Cubic HfAu3S4 from first principles

HfAu3S4 was built from HfAg3S4 (P-43m; itself a constructed crystal) by replacing Ag by Au.

How was it computed?
The geometry is from r2SCAN (our DFT code, 500 eV cutoff) under symmetry constraints. Values from the hybrid HSE06 (our DFT code) and PBEsol (our DFT code) follow a separate relaxation.

Computing times, on virtual CPUs of a shared AMD EPYC server
Method | k-points | One run
r2SCAN (our DFT code) | 6×6×6 | 56 s on 1 CPU
r2SCAN (VASP) | 6×6×6 | not given
PBEsol (our DFT code) | 6×6×6 | 31 s on 1 CPU
SCAN (GPAW) | 6×6×6 | not given
mBEEF (VASP) | 6×6×6 | not given
HISS (our DFT code) | 5×5×5 | 49 s on 4 CPUs
HSE06 (our DFT code) | 5×5×5 | 41 s on 4 CPUs
One run is the wall time to compute the 8-atom cell from scratch, at fixed geometry with those k-points, plus any analysis of its bands, orbitals and charges, which differs between methods.

A machine-learned potential finds that this structure, once disturbed, distorts and gains at least 63 meV per atom. The formation energy's elemental references include the S8 molecule. HSE06 tends to make a metal's bands too wide and its moments too large, so a GGA is often nearer to measurement. The density of states is a broadened average over interpolated bands, and can be 20% or more from the value at the Fermi level itself.

What does the calculation predict?
Property | r2SCAN | HSE06 | PBEsol
Formation energy (eV/atom) | −0.470 | −0.443 | −0.416
Volume per atom (Å³) | 26.51 | 27.32 | 25.40
Bulk modulus (GPa) | n/a | 28 | 31
Density of states at E_F (states/eV per atom) | 0.87 | 0.72 | 0.86
Shear modulus (GPa) | n/a | n/a | 14
Debye temperature from elasticity (K) | n/a | n/a | 157

It has no band gap in r2SCAN, and the states at the Fermi level are mainly S p and Au d. It has none in HISS or HSE06 either. Local-orbital vdW-DF2 in the program SIESTA disagrees on the volume per atom, giving 30.76 Å³.

What is known of its stability?
At 0 K, r2SCAN finds a vibration that is very soft or unstable, though PBEsol finds no imaginary vibration at the zone centre.

Where are the atoms?
The crystal is cubic (P-43m). Its primitive cell in POSCAR format:
HfAu3S4
1.0
5.9633 0 0
0 5.9633 0
0 0 5.9633
S Au Hf
4 3 1
Direct
0.2657 0.2657 0.2657
0.2657 0.7343 0.7343
0.7343 0.7343 0.2657
0.7343 0.2657 0.7343
0 0.5 0.5
0.5 0 0.5
0.5 0.5 0
0.5 0.5 0.5